Relaxed point defects in Zr4AlC3 (P63/mmc)

Each is one defect in a periodic cell, named by the atoms that it adds and removes. Nearby atoms may have rearranged, and its site needn't be the most stable one. Unless it was free, the lattice is the bulk crystal's, which may come from another functional.

Yb in place of one Zr atom (Al14C42YbZr55, net moment 0.5 μB), relaxed in r2SCAN:
112
Lattice="-8.3513 -2.893 0 6.681 -5.7859 0 0 0 25.3003" pbc="T T T"
C -8.349 -2.892 0.013
Zr -1.672 -6.763 1.324
Zr 1.67 -6.752 1.284
Zr -3.338 -3.856 1.292
Zr 0 -3.853 1.284
Zr 3.346 -3.856 1.284
Zr -6.689 -3.846 1.323
Zr -1.654 -0.96 1.323
C 1.672 -4.82 2.733
C 0.045 -7.693 2.779
C -5.017 -4.801 2.751
C -1.681 -4.838 2.751
C 4.973 -4.794 2.78
C -0.002 -1.975 2.779
C -3.317 -1.93 2.751
Zr -3.365 -5.779 3.93
Zr 0.014 -5.78 3.902
Zr 3.332 -5.777 3.902
Zr -4.991 -2.872 3.929
Zr -1.661 -2.917 3.929
Zr 1.67 -2.905 3.902
Yb -8.349 -2.892 4.26
Al 1.605 -6.628 6.327
Al -1.649 -6.094 6.347
Al -6.12 -4.198 6.347
Al 3.259 -3.98 6.327
Al -3.337 -3.855 6.332
Al 0.142 -3.861 6.327
Al -2.243 -1.276 6.347
Zr -3.36 -5.773 8.705
Zr 0.005 -5.767 8.739
Zr 3.326 -5.791 8.739
Zr -8.349 -2.892 8.658
Zr -4.987 -2.879 8.706
Zr -1.668 -2.917 8.706
Zr 1.686 -2.903 8.739
C -0.015 -7.727 9.851
C -5.009 -4.812 9.903
C -1.675 -4.825 9.902
C 1.673 -4.82 9.915
C 5.034 -4.829 9.85
C -3.33 -1.931 9.903
C -0.001 -1.905 9.851
Zr -1.672 -6.751 11.338
Zr -6.679 -3.851 11.339
Zr -3.338 -3.856 11.346
Zr -1.663 -0.965 11.339
Zr 1.674 -6.752 11.356
Zr -0.001 -3.855 11.356
Zr 3.345 -3.854 11.356
C -3.336 -5.787 12.663
C 0.002 -5.786 12.66
C 3.345 -5.784 12.66
C -8.349 -2.892 12.658
C -5.011 -2.892 12.663
C -1.667 -2.889 12.663
C 1.672 -2.89 12.66
Zr 0.001 -7.712 13.968
Zr -5.007 -4.819 13.971
Zr -1.669 -4.82 13.971
Zr 1.673 -4.82 13.971
Zr 5.013 -4.822 13.968
Zr -3.338 -1.929 13.971
Zr 0.004 -1.926 13.968
C -1.667 -6.749 15.439
C 1.673 -6.749 15.441
C -6.679 -3.857 15.439
C -3.338 -3.856 15.44
C 0.002 -3.856 15.441
C 3.343 -3.856 15.441
C -1.668 -0.962 15.439
Zr -3.338 -5.785 16.606
Zr 0.002 -5.784 16.605
Zr 3.343 -5.785 16.605
Zr -8.349 -2.892 16.601
Zr -5.009 -2.891 16.606
Zr -1.667 -2.891 16.606
Zr 1.673 -2.891 16.605
Al -0.003 -7.717 18.973
Al -5.01 -4.822 18.973
Al -1.666 -4.821 18.973
Al 1.673 -4.82 18.972
Al 5.019 -4.823 18.973
Al -3.338 -1.924 18.973
Al 0.001 -1.92 18.973
Zr -3.339 -5.785 21.337
Zr 0.001 -5.785 21.337
Zr 3.344 -5.786 21.337
Zr -8.349 -2.892 21.342
Zr -5.009 -2.891 21.337
Zr -1.667 -2.892 21.337
Zr 1.673 -2.89 21.337
C -1.668 -6.75 22.512
C 1.672 -6.748 22.507
C -6.679 -3.856 22.512
C -3.338 -3.856 22.506
C 0.003 -3.856 22.507
C 3.342 -3.856 22.507
C -1.667 -0.963 22.512
Zr 0.001 -7.715 23.975
Zr -5.011 -4.817 23.973
Zr -1.669 -4.824 23.973
Zr 1.672 -4.82 23.966
Zr 5.015 -4.821 23.975
Zr -3.334 -1.926 23.973
Zr 0.002 -1.925 23.975
C -3.336 -5.786 25.286
C 0.001 -5.789 25.286
C 3.347 -5.784 25.286
C -5.011 -2.893 25.286
C -1.668 -2.889 25.286
C 1.669 -2.889 25.286

Yb in place of one Al atom (Al13C42YbZr56), relaxed in r2SCAN:
112
Lattice="-8.3513 -2.893 0 6.681 -5.7859 0 0 0 25.3003" pbc="T T T"
Zr -1.67 -6.75 1.282
Zr 1.678 -6.753 1.291
Zr -6.68 -3.854 1.279
Zr -0.003 -3.858 1.279
Zr 3.342 -3.86 1.279
Zr -3.342 -3.849 1.291
Zr -1.676 -0.97 1.291
C 0.001 -7.716 2.747
C -5.013 -4.814 2.746
C -1.67 -4.82 2.747
C 1.679 -4.823 2.746
C 5.009 -4.822 2.747
C -0.006 -1.935 2.746
C -3.341 -1.929 2.772
Zr -3.376 -5.765 3.886
Zr 0.036 -5.766 3.886
Zr 3.367 -5.777 3.939
Zr -5.031 -2.875 3.939
Zr -1.676 -2.92 3.939
Zr 1.67 -2.893 3.902
Zr -0.001 -0.041 3.886
Yb -1.67 -6.75 6.325
Al 1.735 -6.678 6.325
Al -6.697 -3.942 6.325
Al -3.436 -3.837 6.325
Al 0.082 -3.829 6.325
Al 3.275 -3.801 6.325
Al -1.64 -1.057 6.325
Zr 3.367 -5.777 8.711
Zr -5.031 -2.875 8.711
Zr -1.676 -2.92 8.711
Zr 1.67 -2.893 8.748
Zr -3.376 -5.765 8.764
Zr 0.036 -5.766 8.764
Zr -0.001 -0.041 8.764
C 0.001 -7.716 9.903
C -5.013 -4.814 9.904
C -1.67 -4.82 9.903
C 1.679 -4.823 9.904
C 5.009 -4.822 9.903
C -3.341 -1.929 9.879
C -0.006 -1.935 9.904
Zr -1.67 -6.75 11.369
Zr 1.678 -6.753 11.359
Zr -6.68 -3.854 11.371
Zr -0.003 -3.858 11.371
Zr 3.342 -3.86 11.371
Zr -3.342 -3.849 11.359
Zr -1.676 -0.97 11.359
C -3.341 -5.785 12.676
C 0.001 -5.786 12.676
C 3.34 -5.787 12.676
C -5.01 -2.893 12.676
C -1.671 -2.892 12.676
C 1.67 -2.893 12.676
C 0 0 12.676
Zr 0.001 -7.713 13.982
Zr -5.01 -4.821 13.983
Zr -1.673 -4.821 13.982
Zr 1.671 -4.822 13.983
Zr 5.012 -4.824 13.982
Zr -3.341 -1.929 13.981
Zr -0.001 -1.929 13.983
C -1.67 -6.75 15.449
C 1.67 -6.751 15.45
C -6.681 -3.858 15.452
C -3.34 -3.857 15.45
C 0 -3.857 15.452
C 3.34 -3.857 15.452
C -1.671 -0.964 15.45
Zr -3.34 -5.786 16.612
Zr 0 -5.786 16.612
Zr 3.341 -5.787 16.613
Zr -5.01 -2.892 16.613
Zr -1.671 -2.893 16.613
Zr 1.67 -2.893 16.613
Zr 0 0 16.612
Al -0.002 -7.713 18.975
Al -5.007 -4.821 18.975
Al -1.671 -4.824 18.975
Al 1.669 -4.825 18.975
Al 5.013 -4.821 18.975
Al -3.341 -1.929 18.975
Al -0.002 -1.926 18.975
Zr -3.34 -5.786 21.338
Zr 0 -5.786 21.338
Zr 3.341 -5.787 21.337
Zr -5.01 -2.892 21.337
Zr -1.671 -2.893 21.337
Zr 1.67 -2.893 21.337
Zr 0 0 21.338
C -1.67 -6.75 22.501
C 1.67 -6.751 22.5
C -6.681 -3.858 22.498
C -3.34 -3.857 22.5
C 0 -3.857 22.498
C 3.34 -3.857 22.498
C -1.671 -0.964 22.5
Zr 0.001 -7.713 23.968
Zr -5.01 -4.821 23.968
Zr -1.673 -4.821 23.968
Zr 1.671 -4.822 23.968
Zr 5.012 -4.824 23.968
Zr -3.341 -1.929 23.97
Zr -0.001 -1.929 23.968
C -3.341 -5.785 25.274
C 0.001 -5.786 25.274
C 3.34 -5.787 25.275
C -5.01 -2.893 25.275
C -1.671 -2.892 25.275
C 1.67 -2.893 25.275
C 0 0 25.274

Yb in place of one C atom (Al14C41YbZr56, net moment 0.2 μB), relaxed in r2SCAN:
112
Lattice="-8.3513 -2.893 0 6.681 -5.7859 0 0 0 25.3003" pbc="T T T"
C -3.405 -5.826 0.006
C -0.067 -5.828 0.008
C 3.276 -5.828 0.009
C -5.075 -2.935 0.009
C -1.734 -2.935 0.006
C 1.604 -2.934 0.005
C -0.066 -0.041 0.007
Zr -1.734 -6.791 1.305
Zr 1.605 -6.792 1.31
Zr -6.744 -3.898 1.307
Zr -3.405 -3.899 1.308
Zr -0.068 -3.897 1.306
Zr 3.277 -3.896 1.31
Zr -1.734 -1.005 1.307
C -0.062 -7.753 2.777
C -5.074 -4.86 2.775
C -1.733 -4.86 2.775
C 1.608 -4.861 2.778
C 4.947 -4.861 2.778
C -3.403 -1.968 2.779
C -0.062 -1.968 2.776
Zr -3.402 -5.824 3.938
Zr -0.063 -5.825 3.936
Zr 3.279 -5.824 3.94
Zr -5.073 -2.933 3.941
Zr -1.733 -2.932 3.939
Zr 1.607 -2.932 3.938
Zr -0.062 -0.039 3.937
Al -1.725 -6.781 6.293
Al 1.606 -6.778 6.29
Al -6.744 -3.896 6.289
Al -3.394 -3.894 6.292
Al -0.054 -3.893 6.289
Al 3.282 -3.883 6.289
Al -1.718 -1.002 6.291
Zr -3.39 -5.815 8.644
Zr -0.051 -5.813 8.646
Zr 3.292 -5.812 8.633
Zr -5.062 -2.921 8.633
Zr -1.72 -2.923 8.636
Zr 1.62 -2.921 8.63
Zr -0.048 -0.029 8.645
C -0.05 -7.743 9.803
C 1.621 -4.852 9.813
C -5.06 -4.848 9.811
C -1.719 -4.85 9.807
C 4.959 -4.847 9.802
C -3.39 -1.957 9.81
C -0.051 -1.955 9.814
Zr -1.717 -6.773 11.282
Zr 1.635 -6.769 11.253
Zr -6.727 -3.894 11.259
Zr -3.398 -3.88 11.257
Zr -0.041 -3.877 11.259
Zr 3.283 -3.879 11.258
Zr -1.715 -1.001 11.255
C -3.384 -5.82 12.593
C -0.06 -5.817 12.603
C 3.304 -5.807 12.581
C 6.63 -5.797 12.588
C -5.063 -2.92 12.579
C -1.719 -2.931 12.584
C 1.623 -2.916 12.578
Zr 0.035 -7.784 13.862
Zr -5.046 -4.867 13.901
Zr 4.913 -4.869 13.863
Zr -1.721 -4.768 13.873
Zr 1.601 -4.85 13.878
Zr -3.381 -1.957 13.882
Zr -0.047 -1.917 13.901
C 1.652 -6.832 15.301
C 3.265 -3.891 15.326
C -0.093 -3.832 15.323
C -3.352 -3.935 15.36
C -6.737 -3.827 15.364
C -1.701 -0.968 15.356
Zr 3.264 -5.818 16.458
Zr -5.008 -2.947 16.534
Zr -1.716 -2.891 16.532
Zr 1.571 -2.893 16.483
Yb -0.077 -5.85 16.598
Zr 6.6 -5.808 16.64
Zr -3.556 -5.827 16.679
Al -0.007 -1.971 18.939
Al 0.242 -8.009 18.984
Al -1.677 -6.347 18.966
Al 4.681 -5.144 18.964
Al -5.402 -4.925 18.956
Zr 1.622 -4.75 18.959
Al -2.886 -4.09 18.96
Al -3.544 -1.608 18.952
Zr -3.444 -5.853 21.318
Zr 6.62 -5.798 21.313
Zr -1.732 -2.904 21.347
Zr -0.059 -5.862 21.368
Zr 3.255 -5.817 21.428
Zr -5.025 -2.959 21.36
Zr 1.582 -2.927 21.394
C -1.742 -6.792 22.537
C -6.747 -3.883 22.538
C -3.39 -3.912 22.545
C -0.085 -3.909 22.527
C -1.726 -1.005 22.539
C 1.598 -6.812 22.559
C 3.262 -3.894 22.568
Zr -0.066 -7.764 23.982
Zr -5.073 -4.864 23.987
Zr -1.743 -4.867 23.974
Zr 1.597 -4.864 24.011
Zr 4.952 -4.859 23.987
Zr -3.4 -1.977 23.996
Zr -0.067 -1.959 23.983
